Relaxed structures: Fm-3m ThGe(100) on Pm-3n V3Si(100)

5 cells of ThGe(100) on 4 of V3Si(100), with [031] along [010]; the film is strained by −2.7% and −2.7% in the plane and +0.5% along its normal. The learned potential PET-MAD placed the film on the substrate, for up to three pairs of terminations. DFT then relaxed up to 6 Å on each side of the interface, with the rest of the substrate held and the rest of the film rigid, and the same atoms of each slab alone.

The interface (20 Ge, 20 Si, 20 Th and 60 V atoms), relaxed in r2SCAN+rVV10:
120
Lattice="9.3469 0 0 0 9.3469 0 0 0 35.84" pbc="T T F"
V 4.671 2.335 6.921
V 9.344 2.335 6.921
V 4.671 7.009 6.921
V 9.344 7.009 6.921
Si -0.001 0.001 8.011
Si 4.673 0.001 8.011
Si -0.001 4.674 8.011
Si 4.673 4.674 8.011
V 2.336 1.22 8.063
V 7.01 1.22 8.063
V 2.337 3.453 8.052
V 7.01 3.453 8.052
V 2.336 5.893 8.063
V 7.01 5.893 8.063
V 2.337 8.127 8.052
V 7.01 8.127 8.052
V 0.002 2.338 9.057
V 4.675 2.338 9.057
V 0.002 7.012 9.057
V 4.675 7.012 9.057
V 1.18 0.002 10.33
V 3.498 0.002 10.33
V 5.853 0.002 10.33
V 8.171 0.002 10.33
V 1.18 4.676 10.33
V 3.498 4.676 10.33
V 5.853 4.676 10.33
V 8.171 4.676 10.33
Si 2.338 2.34 10.358
Si 7.011 2.34 10.358
Si 2.338 7.013 10.358
Si 7.011 7.013 10.358
V 0.002 2.337 11.495
V 4.676 2.337 11.495
V 0.002 7.01 11.495
V 4.676 7.01 11.495
V 2.319 1.15 12.649
V 7.024 1.151 12.647
V 2.327 3.523 12.648
V 7.033 3.524 12.647
Si 4.68 4.688 12.627
Si 4.671 9.333 12.628
Si 0.005 4.677 12.674
V 2.33 5.842 12.663
V 7.028 5.835 12.671
V 2.323 8.187 12.67
V 7.021 8.18 12.662
Si -0.001 9.344 12.675
V 0.002 2.337 13.845
V 4.675 2.338 13.787
V 4.676 7.011 13.837
V 0.002 7.01 13.857
Si 2.304 2.328 14.947
Si 7.046 2.347 14.941
V 3.517 4.686 14.931
V 5.893 4.677 14.907
V 3.459 9.345 14.909
V 5.833 9.334 14.933
V 1.186 4.689 14.982
Si 2.333 7.018 15.011
Si 7.019 7.001 15.013
V 8.165 9.329 14.983
V 1.118 0.007 15.065
V 8.235 4.665 15.062
V 4.676 2.341 16.073
V 0 7.006 16.326
V 4.676 7.014 16.261
V 0.002 2.334 16.378
V 6.843 1.147 17.145
Si 4.776 4.691 17.061
Si 4.574 9.338 17.067
V 2.516 3.526 17.155
V 2.337 1.224 17.305
V 7.013 3.443 17.3
Si 0.16 4.696 17.323
V 7.101 5.8 17.326
V 2.46 5.859 17.33
V 2.247 8.216 17.318
V 6.89 8.16 17.328
Si 9.189 9.316 17.325
Ge 4.665 2.31 18.655
Ge 1.138 0.417 19.537
Ge 8.211 4.214 19.538
Th 0.002 6.992 19.635
Ge 2.756 6.192 19.815
Ge 6.588 7.762 19.801
Th 7.592 1.294 19.899
Th 1.744 3.333 19.902
Th 5.422 5.07 19.956
Th 3.919 8.884 19.951
Th 0.947 0.42 22.813
Ge 7.475 1.377 22.842
Ge 1.869 3.234 22.846
Th 8.398 4.192 22.814
Th 2.786 6.056 22.849
Ge 9.345 6.98 22.782
Th 6.558 7.902 22.844
Th 4.671 2.305 22.925
Ge 5.594 5.093 22.903
Ge 3.751 8.865 22.901
Ge 0.932 0.437 25.894
Th 7.477 1.369 25.868
Ge 4.671 2.306 25.894
Th 1.869 3.238 25.868
Ge 8.409 4.176 25.894
Th 5.608 5.108 25.868
Ge 2.801 6.045 25.894
Th -0.001 6.977 25.868
Ge 6.54 7.914 25.894
Th 3.738 8.846 25.868
Th 0.941 0.435 28.835
Th 4.68 2.304 28.835
Th 8.418 4.174 28.835
Th 2.81 6.043 28.835
Th 6.549 7.912 28.835
Ge 7.486 1.37 29.04
Ge 1.878 3.239 29.04
Ge 5.617 5.109 29.04
Ge 0.008 6.978 29.04
Ge 3.747 8.848 29.04

The strained slab of Fm-3m ThGe(100) alone (20 Ge and 20 Th atoms), relaxed in r2SCAN+rVV10:
40
Lattice="9.3469 0 0 0 9.3469 0 0 0 22.4" pbc="T T F"
Ge 0.928 0.414 6.569
Ge 4.667 2.284 6.569
Ge 8.406 4.153 6.569
Ge 2.798 6.022 6.569
Ge 6.536 7.892 6.569
Th 7.471 1.349 6.705
Th 1.863 3.218 6.705
Th 5.602 5.088 6.705
Th 9.34 6.957 6.705
Th 3.732 8.826 6.705
Th 0.927 0.414 9.659
Ge 7.47 1.349 9.668
Th 4.666 2.283 9.659
Ge 1.862 3.218 9.668
Th 8.405 4.153 9.659
Ge 5.601 5.088 9.668
Th 2.796 6.022 9.659
Ge 9.339 6.957 9.668
Th 6.535 7.891 9.659
Ge 3.731 8.826 9.668
Ge 0.925 0.414 12.716
Th 7.47 1.346 12.691
Ge 4.664 2.284 12.716
Th 1.862 3.216 12.691
Ge 8.403 4.153 12.716
Th 5.601 5.085 12.691
Ge 2.795 6.022 12.716
Th 9.34 6.955 12.691
Ge 6.534 7.892 12.716
Th 3.732 8.824 12.691
Th 0.934 0.412 15.658
Th 4.673 2.282 15.658
Th 8.412 4.151 15.658
Th 2.804 6.021 15.658
Th 6.543 7.89 15.658
Ge 7.479 1.348 15.863
Ge 1.871 3.217 15.863
Ge 5.61 5.086 15.863
Ge 0.002 6.956 15.863
Ge 3.74 8.825 15.863

The interface (20 Ge, 20 Si, 20 Th and 60 V atoms), relaxed in r2SCAN+rVV10:
120
Lattice="9.3469 0 0 0 9.3469 0 0 0 34.56" pbc="T T F"
Si 2.333 2.335 6.508
Si 7.007 2.335 6.508
V 1.043 4.669 6.527
V 3.626 4.669 6.529
V 5.717 4.669 6.527
V 8.299 4.669 6.529
Si 2.333 7.008 6.508
Si 7.007 7.008 6.508
V 1.043 9.342 6.527
V 3.626 9.343 6.529
V 5.717 9.342 6.527
V 8.299 9.343 6.529
V 4.672 2.336 7.49
V 9.345 2.336 7.49
V 4.672 7.01 7.49
V 9.345 7.01 7.49
V 2.332 1.154 8.778
V 7.006 1.154 8.778
V 2.335 3.516 8.775
V 7.008 3.516 8.775
Si 4.671 4.672 8.807
Si 9.345 4.672 8.807
V 2.332 5.828 8.778
V 7.006 5.828 8.778
V 2.335 8.189 8.775
V 7.008 8.189 8.775
Si 4.671 9.345 8.807
Si 9.345 9.345 8.807
V 0.001 2.336 9.902
V 4.674 2.336 9.902
V 0.001 7.009 9.902
V 4.674 7.009 9.902
V 1.168 0 11.081
V 3.505 0 11.081
V 5.842 0 11.081
V 8.179 0 11.081
Si 2.337 2.337 11.081
Si 7.01 2.337 11.081
V 1.168 4.673 11.081
V 3.505 4.673 11.081
V 5.842 4.673 11.081
V 8.179 4.673 11.081
Si 2.337 7.01 11.081
Si 7.01 7.01 11.081
V 0.001 2.337 12.234
V 9.345 7.012 12.233
V 4.681 2.324 12.254
V 4.665 7.027 12.254
Si 9.345 0.001 13.411
V 2.338 1.163 13.437
V 7.018 1.175 13.419
V 2.333 3.498 13.408
V 7.026 3.491 13.417
Si 0 4.674 13.422
Si 4.667 4.674 13.36
V 7.011 5.847 13.402
V 2.319 5.86 13.419
V 2.327 8.174 13.42
V 7.006 8.187 13.434
Si 4.672 -0.001 13.452
V 0.074 2.33 14.629
V 4.713 2.34 14.609
V 4.631 7 14.608
V 9.274 7.016 14.627
V 5.801 4.612 15.618
V 1.117 0.026 15.742
Si 7.106 2.325 15.716
Si 2.444 2.414 15.713
V 1.184 4.653 15.742
V 3.564 4.737 15.664
V 8.165 4.694 15.749
Si 6.903 6.936 15.704
Si 2.241 7.022 15.718
V 8.225 9.32 15.745
V 5.838 0.05 15.816
V 3.51 9.301 15.825
V 0.17 2.472 16.847
V 9.172 6.88 16.84
V 4.803 2.34 16.864
V 4.551 7.051 16.861
Ge 2.089 1.068 17.962
Ge 7.24 8.26 17.959
Ge 0.002 4.676 18.18
Th 8.216 1.724 18.844
Th 2.779 3.84 18.842
Th 6.537 5.464 18.791
Th 1.116 7.603 18.852
Th 4.666 9.334 19.049
Ge 3.801 6.528 19.133
Ge 5.52 2.786 19.151
Ge 8.426 1.852 21.855
Ge 2.772 3.714 21.889
Th 9.338 4.663 21.897
Ge 6.56 5.61 21.867
Ge 0.907 7.471 21.86
Th 1.858 0.916 21.966
Th 5.606 2.793 22.036
Th 3.728 6.53 22.028
Th 7.473 8.407 21.962
Ge 4.666 9.336 21.999
Ge 1.86 0.925 24.984
Th 8.405 1.857 24.959
Ge 5.599 2.795 24.984
Th 2.797 3.727 24.959
Ge 9.338 4.664 24.984
Th 6.536 5.596 24.959
Ge 3.73 6.533 24.984
Th 0.928 7.465 24.959
Ge 7.468 8.403 24.984
Th 4.666 9.335 24.959
Th 1.869 0.923 27.926
Th 5.608 2.793 27.926
Th 0 4.662 27.926
Th 3.739 6.532 27.926
Th 7.477 8.401 27.926
Ge 8.414 1.859 28.131
Ge 2.806 3.728 28.131
Ge 6.545 5.597 28.131
Ge 0.936 7.467 28.131
Ge 4.675 9.336 28.131
